Relaxed structures: P63/mmc Mg(10-10) on Pm-3n Nb3Au(100)

5 cells of Mg(10-10) on 3 of Nb3Au(100), with [0001] along [010]; the film is strained by −0.6% and −0.6% in the plane and +0.5% along its normal. The learned potential PET-MAD placed the film on the substrate, for up to three pairs of terminations. DFT then relaxed up to 6 Å on each side of the interface, with the rest of the substrate held and the rest of the film rigid, and the same atoms of each slab alone.

The interface (Au15Mg50Nb45), relaxed in r2SCAN+rVV10:
110
Lattice="5.2034 0 0 0 15.6101 0 0 0 38.4" pbc="T T F"
Nb 5.193 2.581 6.566
Nb 5.193 7.784 6.566
Nb 5.193 12.987 6.566
Au 0.007 5.185 7.603
Au 0.007 10.388 7.603
Au 0.007 15.592 7.603
Nb 2.603 1.326 7.787
Nb 2.607 3.86 7.781
Nb 2.603 6.529 7.787
Nb 2.607 9.064 7.781
Nb 2.603 11.732 7.787
Nb 2.607 14.267 7.781
Nb 0.004 2.588 8.99
Nb 0.004 7.791 8.99
Nb 0.004 12.995 8.99
Au 2.605 2.594 10.334
Nb 1.302 5.195 10.272
Nb 3.904 5.197 10.269
Au 2.605 7.797 10.334
Nb 1.302 10.398 10.272
Nb 3.904 10.4 10.269
Au 2.605 13.001 10.334
Nb 1.302 15.602 10.272
Nb 3.904 15.604 10.269
Nb 0 2.602 11.604
Nb 0 7.805 11.604
Nb 0 13.008 11.604
Au 0 0 12.905
Nb 2.602 1.301 12.905
Nb 2.602 3.903 12.905
Au 0 5.203 12.905
Nb 2.602 6.504 12.905
Nb 2.602 9.106 12.905
Au 0 10.407 12.905
Nb 2.602 11.708 12.905
Nb 2.602 14.309 12.905
Nb 5.193 7.8 14.192
Nb 5.194 13.01 14.182
Nb 0.011 2.602 14.27
Nb 3.835 10.398 15.395
Au 2.587 13.016 15.447
Nb 1.33 0.028 15.482
Nb 3.902 0.02 15.48
Nb 1.332 5.171 15.475
Nb 3.906 5.181 15.495
Au 2.584 7.794 15.461
Au 2.627 2.597 15.56
Nb 1.256 10.402 15.551
Nb 5.19 7.889 16.793
Nb 5.19 12.921 16.767
Nb 0.038 2.586 16.983
Au 0.036 15.482 17.945
Au 0.066 5.302 17.956
Nb 2.673 6.554 17.995
Nb 2.447 9.102 18.04
Au 4.952 10.416 18.007
Nb 2.437 11.701 18.009
Nb 2.647 14.258 17.986
Nb 2.661 1.292 18.149
Nb 2.679 3.891 18.128
Mg 0.191 7.374 19.749
Mg 0.169 13.317 19.717
Mg 0.185 3.929 20.093
Mg 0.194 1.053 20.175
Mg 0.528 10.33 20.403
Mg 2.811 5.584 20.898
Mg 2.805 15.064 20.921
Mg 2.789 2.534 21
Mg 2.922 8.652 20.996
Mg 2.935 11.972 20.985
Mg 0.213 5.646 22.795
Mg 0.209 14.98 22.82
Mg 0.2 2.519 22.881
Mg 0.237 8.699 22.878
Mg 0.24 11.937 22.884
Mg 2.823 10.316 23.727
Mg 2.811 0.954 23.763
Mg 2.812 4.079 23.765
Mg 2.82 7.169 23.775
Mg 2.82 13.462 23.776
Mg 0.206 0.952 25.636
Mg 0.206 4.074 25.636
Mg 0.206 7.196 25.636
Mg 0.206 10.318 25.636
Mg 0.206 13.44 25.636
Mg 2.808 2.513 26.547
Mg 2.808 5.635 26.547
Mg 2.808 8.757 26.547
Mg 2.808 11.879 26.547
Mg 2.808 15.001 26.547
Mg 0.21 2.512 28.398
Mg 0.21 5.634 28.398
Mg 0.21 8.756 28.398
Mg 0.21 11.878 28.398
Mg 0.21 15.001 28.398
Mg 2.811 0.951 29.264
Mg 2.811 4.073 29.264
Mg 2.811 7.195 29.264
Mg 2.811 10.317 29.264
Mg 2.811 13.439 29.264
Mg 0.212 0.948 31.183
Mg 0.212 4.07 31.183
Mg 0.212 7.192 31.183
Mg 0.212 10.314 31.183
Mg 0.212 13.436 31.183
Mg 2.814 2.51 31.964
Mg 2.814 5.632 31.964
Mg 2.814 8.754 31.964
Mg 2.814 11.876 31.964
Mg 2.814 14.998 31.964

The strained slab of P63/mmc Mg(10-10) alone (Mg50), relaxed in r2SCAN+rVV10:
50
Lattice="5.2034 0 0 0 15.6101 0 0 0 25.6" pbc="T T F"
Mg 0.243 0.941 6.929
Mg 0.243 4.063 6.929
Mg 0.243 7.185 6.929
Mg 0.243 10.307 6.929
Mg 0.243 13.429 6.929
Mg 2.844 2.501 7.708
Mg 2.844 5.623 7.708
Mg 2.844 8.745 7.708
Mg 2.844 11.867 7.708
Mg 2.844 14.989 7.708
Mg 0.24 2.504 9.627
Mg 0.24 5.626 9.627
Mg 0.24 8.748 9.627
Mg 0.24 11.87 9.627
Mg 0.24 14.992 9.627
Mg 2.84 0.943 10.494
Mg 2.84 4.065 10.494
Mg 2.84 7.187 10.494
Mg 2.84 10.309 10.494
Mg 2.84 13.431 10.494
Mg 0.236 0.942 12.343
Mg 0.236 4.064 12.343
Mg 0.236 7.186 12.343
Mg 0.236 10.308 12.343
Mg 0.236 13.43 12.343
Mg 2.837 2.503 13.255
Mg 2.837 5.625 13.255
Mg 2.837 8.746 13.255
Mg 2.837 11.869 13.255
Mg 2.837 14.991 13.255
Mg 0.239 2.502 15.105
Mg 0.239 5.624 15.105
Mg 0.239 8.746 15.105
Mg 0.239 11.868 15.105
Mg 0.239 14.991 15.105
Mg 2.84 0.941 15.971
Mg 2.84 4.063 15.971
Mg 2.84 7.185 15.971
Mg 2.84 10.307 15.971
Mg 2.84 13.429 15.971
Mg 0.241 0.938 17.891
Mg 0.241 4.06 17.891
Mg 0.241 7.182 17.891
Mg 0.241 10.304 17.891
Mg 0.241 13.426 17.891
Mg 2.843 2.5 18.671
Mg 2.843 5.622 18.671
Mg 2.843 8.744 18.671
Mg 2.843 11.866 18.671
Mg 2.843 14.988 18.671

The interface (Au15Mg50Nb45), relaxed in r2SCAN+rVV10:
110
Lattice="5.2034 0 0 0 15.6101 0 0 0 38.4" pbc="T T F"
Au 2.603 2.583 6.801
Au 2.603 7.787 6.801
Au 2.603 12.99 6.801
Nb 1.238 5.186 6.918
Nb 3.96 5.188 6.924
Nb 1.238 10.39 6.918
Nb 3.96 10.392 6.924
Nb 1.238 15.593 6.918
Nb 3.96 15.595 6.924
Nb 0.001 2.594 7.94
Nb 0.001 7.797 7.94
Nb 0.001 13.001 7.94
Nb 2.598 3.907 9.347
Nb 2.598 9.11 9.347
Nb 2.598 14.313 9.347
Nb 2.601 1.298 9.354
Au 0.001 5.194 9.422
Nb 2.601 6.502 9.354
Au 0.001 10.397 9.422
Nb 2.601 11.705 9.354
Au 0.001 15.601 9.422
Nb 5.201 2.594 10.603
Nb 5.201 7.797 10.603
Nb 5.201 13.001 10.603
Nb 1.301 0 11.954
Nb 3.902 0 11.954
Au 2.602 2.602 11.954
Nb 1.301 5.203 11.954
Nb 3.902 5.203 11.954
Au 2.602 7.805 11.954
Nb 1.301 10.407 11.954
Nb 3.902 10.407 11.954
Au 2.602 13.008 11.954
Nb 0 2.597 13.221
Nb 0 7.806 13.175
Nb 5.202 13.019 13.22
Au 0.001 5.18 14.54
Nb 2.602 6.471 14.516
Nb 2.601 9.143 14.514
Au 0 10.434 14.539
Au 0 0.003 14.568
Nb 2.602 1.294 14.591
Nb 2.602 3.88 14.585
Nb 2.602 11.736 14.584
Nb 2.603 14.322 14.59
Nb 0.001 7.808 15.706
Nb 0 2.603 15.862
Nb 0 13.012 15.86
Au 2.603 7.809 17.033
Nb 1.256 5.267 17.14
Nb 3.949 5.267 17.14
Nb 1.256 10.351 17.136
Nb 3.949 10.351 17.137
Nb 1.26 0.003 17.192
Nb 3.943 0.003 17.193
Au 2.602 2.634 17.182
Au 2.602 12.983 17.182
Nb 0.001 7.812 18.173
Nb 0 2.751 18.381
Nb 0 12.866 18.38
Mg 2.602 1.488 19.692
Mg 2.602 4.327 19.701
Mg 2.603 7.801 19.741
Mg 2.602 11.284 19.699
Mg 2.602 14.125 19.692
Mg 0 0.003 20.081
Mg 0.001 5.802 20.273
Mg 0 9.811 20.283
Mg 0 2.869 21.16
Mg 0 12.748 21.159
Mg 2.601 -0.001 22.5
Mg 2.601 6.2 22.48
Mg 2.601 9.408 22.479
Mg 2.602 3.1 22.686
Mg 2.602 12.508 22.685
Mg 0 7.805 23.242
Mg 0 4.725 23.55
Mg 0 10.885 23.549
Mg 0 1.508 23.688
Mg 0 14.1 23.691
Mg 2.601 1.56 25.422
Mg 2.601 4.682 25.422
Mg 2.601 7.804 25.422
Mg 2.601 10.926 25.422
Mg 2.601 14.048 25.422
Mg 5.203 -0.001 26.333
Mg 5.203 3.121 26.333
Mg 5.203 6.243 26.333
Mg 5.203 9.365 26.333
Mg 5.203 12.487 26.333
Mg 2.605 -0.001 28.184
Mg 2.605 3.121 28.184
Mg 2.605 6.243 28.184
Mg 2.605 9.365 28.184
Mg 2.605 12.487 28.184
Mg 0.002 1.56 29.05
Mg 0.002 4.682 29.05
Mg 0.002 7.804 29.05
Mg 0.002 10.926 29.05
Mg 0.002 14.048 29.05
Mg 2.606 1.556 30.969
Mg 2.606 4.678 30.969
Mg 2.606 7.8 30.969
Mg 2.606 10.922 30.969
Mg 2.606 14.044 30.969
Mg 0.005 3.118 31.75
Mg 0.005 6.24 31.75
Mg 0.005 9.362 31.75
Mg 0.005 12.484 31.75
Mg 0.005 15.606 31.75
